Relaxed structures: P63mc AlN(10-10) on I4/m CsAgO(101)

4 cells of AlN(10-10) on 1 of CsAgO(101), with [2-423] along [1-1-1]; the film is strained by +1.8% and −4.5% in the plane and +0.9% along its normal. The learned potential PET-MAD placed the film on the substrate, for up to three pairs of terminations. DFT then relaxed up to 6 Å on each side of the interface, with the rest of the substrate held and the rest of the film rigid, and the same atoms of each slab alone.

The interface (16 Ag, 56 Al, 16 Cs, 56 N and 16 O atoms), relaxed in r2SCAN+rVV10:
160
Lattice="7.7886 0 0 1.2137 7.6934 0 0 0 53.76" pbc="T T F"
Cs 4.313 5.48 7.059
O 6.623 5.734 8.297
Cs 2.631 2.254 8.772
Ag 8.546 5.417 8.854
Ag 6.587 7.633 9.007
O 2.7 5.091 9.495
O 5.312 1.82 9.802
Ag 2.633 6.966 10.35
Ag 7.232 1.496 10.466
Cs 5.394 4.532 10.772
O 1.357 1.165 11.155
Cs 1.526 3.895 12.297
Cs 4.071 0.832 12.374
O 4.195 3.571 13.471
Cs 0.264 0.233 13.935
Ag 6.075 3.278 14.224
Ag 4.185 5.477 14.218
O 7.956 2.992 14.979
O 4.181 7.381 14.968
Ag 7.952 4.896 15.729
Ag 6.062 7.094 15.724
Cs 2.871 2.446 16.013
O 7.942 6.801 16.477
Cs 6.846 1.827 17.605
Cs 2.863 6.471 17.598
O 1.768 1.497 18.726
Cs 6.839 5.852 19.19
Ag 3.648 1.204 19.479
Ag 1.757 3.402 19.474
O 5.528 0.917 20.234
O 1.754 5.306 20.224
Ag 5.525 2.821 20.985
Ag 3.634 5.02 20.979
Cs 0.444 0.371 21.268
O 5.514 4.727 21.732
Cs 8.247 4.373 22.876
Cs 5.652 7.429 22.909
O 8.409 7.027 23.985
Cs 4.322 4.048 24.357
Ag 7.075 1.283 24.578
Ag 2.48 6.931 24.853
O 6.891 3.183 25.254
O 4.343 6.636 25.662
Ag 0.688 2.763 26.524
Cs 7.253 5.738 26.647
Cs 4.453 1.555 26.858
Ag 3.5 6.514 27.529
O 2.246 2.76 27.803
Al 1.778 3.199 29.413
N 6.117 2.636 29.524
N 8.367 4.586 29.522
N 2.875 6.482 29.545
N 3.926 0.672 29.596
Al 7.294 1.342 29.787
Al 4.012 5.091 29.765
Al 6.252 7.055 29.909
Al 2.351 0.274 30.403
Al 4.592 2.166 30.409
Al 6.89 4.057 30.387
Al 1.312 5.96 30.39
N 1.136 1.711 30.456
N 3.338 3.582 30.466
N 5.622 5.483 30.509
N 7.915 7.452 30.479
N 5.008 1.687 32.241
N 7.255 3.608 32.236
N 1.725 5.542 32.225
N 3.964 7.456 32.231
Al 6.249 0.265 32.309
Al 0.716 2.19 32.255
Al 2.932 4.081 32.254
Al 5.181 6.009 32.313
N 7.791 0.736 33.197
Al 3.474 1.2 33.173
N 2.241 2.646 33.2
Al 5.729 3.124 33.172
N 4.475 4.559 33.2
Al 7.985 5.039 33.163
N 6.742 6.495 33.192
Al 2.438 6.971 33.172
N 3.881 0.727 34.956
Al 7.365 1.206 34.971
N 6.131 2.65 34.956
Al 1.827 3.13 34.971
N 8.382 4.573 34.956
Al 4.078 5.053 34.971
N 2.844 6.497 34.956
Al 6.328 6.976 34.971
Al 2.345 0.245 35.895
N 1.111 1.689 35.91
Al 4.596 2.168 35.895
N 3.362 3.612 35.91
Al 6.846 4.091 35.895
N 5.612 5.536 35.91
Al 1.308 6.015 35.895
N 7.863 7.459 35.91
Al 6.24 0.245 37.682
N 5.006 1.688 37.667
Al 0.702 2.168 37.682
N 7.257 3.612 37.667
Al 2.952 4.091 37.682
N 1.719 5.535 37.667
Al 5.203 6.015 37.682
N 3.969 7.458 37.667
N 7.774 0.728 38.621
Al 3.471 1.207 38.606
N 2.236 2.651 38.621
Al 5.721 3.13 38.606
N 4.487 4.574 38.621
Al 7.972 5.053 38.606
N 6.738 6.498 38.621
Al 2.434 6.977 38.606
N 3.881 0.727 40.379
Al 7.365 1.206 40.394
N 6.131 2.65 40.379
Al 1.827 3.13 40.394
N 8.382 4.573 40.379
Al 4.078 5.053 40.394
N 2.844 6.497 40.379
Al 6.328 6.976 40.394
Al 2.345 0.245 41.318
N 1.111 1.689 41.332
Al 4.596 2.168 41.318
N 3.362 3.612 41.332
Al 6.846 4.091 41.318
N 5.612 5.536 41.332
Al 1.308 6.015 41.318
N 7.863 7.459 41.332
Al 6.246 0.237 43.111
N 5.009 1.683 43.092
Al 0.708 2.16 43.111
N 7.26 3.607 43.092
Al 2.958 4.084 43.111
N 1.722 5.53 43.092
Al 5.209 6.007 43.111
N 3.973 7.453 43.092
N 7.774 0.728 44.038
Al 3.459 1.219 43.988
N 2.235 2.651 44.038
Al 5.71 3.142 43.988
N 4.486 4.574 44.038
Al 7.96 5.066 43.988
N 6.737 6.498 44.038
Al 2.422 6.989 43.988
N 3.898 0.703 45.814
N 6.148 2.626 45.814
N 8.399 4.55 45.814
N 2.861 6.473 45.814
Al 7.381 1.183 45.894
Al 1.843 3.106 45.894
Al 4.094 5.03 45.894
Al 6.344 6.953 45.894
Al 2.255 0.347 46.497
Al 4.505 2.27 46.497
Al 6.756 4.194 46.497
Al 1.218 6.117 46.497
N 1.125 1.667 46.711
N 3.375 3.591 46.711
N 5.626 5.514 46.711
N 7.876 7.437 46.711

The strained slab of P63mc AlN(10-10) alone (56 Al and 56 N atoms), relaxed in r2SCAN+rVV10:
112
Lattice="7.7886 0 0 1.2137 7.6934 0 0 0 30.24" pbc="T T F"
N 3.892 0.699 6.532
N 6.142 2.623 6.533
N 8.393 4.546 6.533
N 2.855 6.469 6.533
Al 7.27 1.303 6.759
Al 1.732 3.227 6.759
Al 3.982 5.15 6.759
Al 6.233 7.073 6.759
Al 2.36 0.213 7.354
N 1.126 1.658 7.446
Al 4.611 2.136 7.354
N 3.376 3.581 7.446
Al 6.861 4.059 7.354
N 5.627 5.504 7.446
Al 1.323 5.983 7.354
N 7.877 7.428 7.446
N 5.002 1.68 9.214
N 7.252 3.603 9.214
N 1.714 5.527 9.214
N 3.965 7.45 9.214
Al 6.227 0.246 9.266
Al 0.69 2.169 9.266
Al 2.94 4.092 9.266
Al 5.191 6.016 9.266
Al 3.475 1.188 10.144
Al 5.725 3.112 10.144
Al 7.976 5.035 10.144
Al 2.438 6.958 10.144
N 7.774 0.714 10.172
N 2.236 2.638 10.172
N 4.487 4.561 10.172
N 6.737 6.484 10.172
N 3.877 0.719 11.932
Al 7.361 1.198 11.947
N 6.128 2.642 11.932
Al 1.823 3.122 11.947
N 8.378 4.566 11.932
Al 4.074 5.045 11.947
N 2.84 6.489 11.932
Al 6.324 6.969 11.947
Al 2.341 0.237 12.871
N 1.107 1.681 12.886
Al 4.592 2.16 12.871
N 3.358 3.605 12.886
Al 6.843 4.084 12.871
N 5.608 5.528 12.886
Al 1.305 6.007 12.871
N 7.859 7.451 12.886
N 5.002 1.681 14.643
N 7.253 3.604 14.643
N 1.715 5.527 14.643
N 3.965 7.451 14.643
Al 6.236 0.237 14.658
Al 0.698 2.16 14.658
Al 2.948 4.083 14.658
Al 5.199 6.007 14.658
N 7.771 0.72 15.597
Al 3.467 1.199 15.582
N 2.233 2.643 15.597
Al 5.717 3.122 15.582
N 4.483 4.566 15.597
Al 7.968 5.045 15.582
N 6.734 6.49 15.597
Al 2.43 6.969 15.582
N 3.877 0.719 17.355
Al 7.361 1.198 17.37
N 6.128 2.642 17.355
Al 1.823 3.122 17.37
N 8.378 4.566 17.355
Al 4.074 5.045 17.37
N 2.84 6.489 17.355
Al 6.324 6.969 17.37
Al 2.341 0.237 18.294
N 1.107 1.681 18.308
Al 4.592 2.16 18.294
N 3.358 3.605 18.308
Al 6.843 4.084 18.294
N 5.608 5.528 18.308
Al 1.305 6.007 18.294
N 7.859 7.451 18.308
Al 6.242 0.229 20.087
N 5.005 1.675 20.067
Al 0.704 2.152 20.087
N 7.256 3.599 20.067
Al 2.954 4.076 20.087
N 1.718 5.522 20.067
Al 5.205 5.999 20.087
N 3.969 7.445 20.067
N 7.77 0.72 21.014
Al 3.455 1.211 20.964
N 2.232 2.643 21.014
Al 5.706 3.134 20.964
N 4.482 4.567 21.014
Al 7.956 5.058 20.964
N 6.733 6.49 21.014
Al 2.418 6.981 20.964
N 3.894 0.695 22.79
N 6.144 2.619 22.79
N 8.395 4.542 22.79
N 2.857 6.465 22.79
Al 7.377 1.175 22.87
Al 1.839 3.098 22.87
Al 4.09 5.022 22.87
Al 6.34 6.945 22.87
Al 2.251 0.339 23.473
Al 4.501 2.262 23.473
Al 6.752 4.186 23.473
Al 1.214 6.109 23.473
N 1.121 1.659 23.687
N 3.371 3.583 23.687
N 5.622 5.506 23.687
N 7.873 7.429 23.687

The interface (16 Ag, 56 Al, 16 Cs, 56 N and 16 O atoms), relaxed in r2SCAN+rVV10:
160
Lattice="7.7886 0 0 1.2137 7.6934 0 0 0 53.76" pbc="T T F"
Cs 6.077 3.4 7.091
O 6.687 5.649 8.327
Cs 2.63 2.259 8.807
Ag 6.675 7.599 8.879
Ag 8.553 5.32 9.047
O 5.441 1.873 9.52
O 2.617 4.971 9.84
Ag 7.285 1.523 10.376
Ag 2.596 6.918 10.498
Cs 5.315 4.619 10.802
O 1.355 1.166 11.186
Cs 4.095 0.885 12.327
Cs 1.469 3.879 12.409
O 4.195 3.571 13.502
Cs 0.264 0.233 13.966
Ag 4.185 5.477 14.249
Ag 6.075 3.278 14.255
O 7.956 2.992 15.01
O 4.181 7.381 14.999
Ag 7.952 4.896 15.76
Ag 6.062 7.094 15.755
Cs 2.871 2.446 16.044
O 7.942 6.801 16.508
Cs 6.846 1.827 17.635
Cs 2.863 6.471 17.629
O 1.768 1.497 18.757
Cs 6.839 5.852 19.221
Ag 3.648 1.204 19.51
Ag 1.757 3.402 19.504
O 5.528 0.917 20.265
O 1.754 5.306 20.254
Ag 5.525 2.821 21.015
Ag 3.634 5.02 21.01
Cs 0.444 0.371 21.299
O 5.514 4.727 21.763
Cs 8.209 4.442 22.925
Cs 5.576 7.473 22.886
O 8.248 7.271 23.957
Cs 4.632 3.601 24.421
Ag 2.346 6.846 24.611
Ag 7.207 1.41 24.877
O 4.162 6.32 25.312
O 7.182 3.262 25.761
Cs 6.797 6.175 26.467
Ag 2.944 0.289 26.555
Cs 2.237 4.246 26.9
Ag 7.167 2.32 27.603
O 3.498 1.843 27.703
Al 3.143 1.982 29.396
N 7.491 1.421 29.49
N 4.222 5.228 29.473
N 6.509 7.13 29.501
N 1.94 3.356 29.595
Al 0.89 0.089 29.724
Al 5.355 3.876 29.696
Al 7.617 5.827 29.879
Al 5.919 0.922 30.34
Al 4.927 6.693 30.302
N 2.51 0.473 30.394
N 4.708 2.353 30.428
Al 0.456 2.856 30.422
Al 2.716 4.745 30.401
N 1.491 6.232 30.449
N 6.969 4.26 30.48
N 6.375 0.457 32.179
Al 2.092 0.948 32.211
N 0.829 2.36 32.221
Al 4.3 2.852 32.218
N 3.091 4.308 32.226
N 5.326 6.235 32.181
Al 6.531 4.786 32.278
Al 8.828 6.728 32.275
Al 7.085 1.886 33.141
Al 1.558 3.806 33.138
Al 3.81 5.744 33.139
Al 6.054 7.661 33.126
N 3.61 1.413 33.162
N 5.842 3.327 33.167
N 8.103 5.263 33.155
N 2.583 7.198 33.16
N 7.497 1.417 34.921
Al 3.192 1.897 34.936
N 1.959 3.341 34.921
Al 5.443 3.82 34.936
N 4.209 5.264 34.921
Al 7.694 5.744 34.936
N 6.46 7.187 34.921
Al 2.156 7.667 34.936
N 2.477 0.456 35.875
Al 5.961 0.935 35.86
N 4.727 2.38 35.875
Al 8.212 2.859 35.86
N 6.978 4.303 35.875
Al 2.674 4.782 35.86
N 1.44 6.226 35.875
Al 4.924 6.705 35.86
N 6.372 0.456 37.632
Al 2.067 0.935 37.647
N 0.834 2.379 37.632
Al 4.318 2.858 37.647
N 3.084 4.302 37.632
Al 6.568 4.782 37.647
N 5.335 6.226 37.632
Al 8.819 6.705 37.647
N 3.602 1.418 38.586
Al 7.087 1.897 38.571
N 5.852 3.341 38.586
Al 1.549 3.82 38.571
N 8.103 5.265 38.586
Al 3.799 5.744 38.571
N 2.565 7.188 38.586
Al 6.05 7.667 38.571
N 7.497 1.417 40.343
N 1.959 3.341 40.343
N 4.209 5.264 40.343
N 6.46 7.187 40.343
Al 3.192 1.897 40.358
Al 5.443 3.82 40.358
Al 7.694 5.744 40.358
Al 2.156 7.667 40.358
N 2.477 0.456 41.297
Al 5.961 0.935 41.282
N 4.727 2.38 41.297
Al 8.212 2.859 41.282
N 6.978 4.303 41.297
Al 2.674 4.782 41.282
N 1.44 6.226 41.297
Al 4.924 6.705 41.282
N 6.375 0.45 43.056
Al 2.073 0.928 43.076
N 0.837 2.374 43.056
Al 4.324 2.851 43.076
N 3.087 4.297 43.056
Al 6.574 4.774 43.076
N 5.338 6.22 43.056
Al 8.825 6.698 43.076
N 3.601 1.418 44.003
Al 7.075 1.909 43.953
N 5.851 3.342 44.003
Al 1.537 3.833 43.953
N 8.102 5.265 44.003
Al 3.788 5.756 43.953
N 2.564 7.188 44.003
Al 6.038 7.679 43.953
N 7.513 1.394 45.779
N 1.975 3.317 45.779
N 4.226 5.24 45.779
N 6.477 7.164 45.779
Al 3.209 1.873 45.859
Al 5.459 3.797 45.859
Al 7.71 5.72 45.859
Al 2.172 7.644 45.859
Al 5.871 1.037 46.462
Al 8.121 2.961 46.462
Al 2.583 4.884 46.462
Al 4.834 6.808 46.462
N 2.49 0.434 46.676
N 4.741 2.358 46.676
N 6.991 4.281 46.676
N 1.453 6.204 46.676
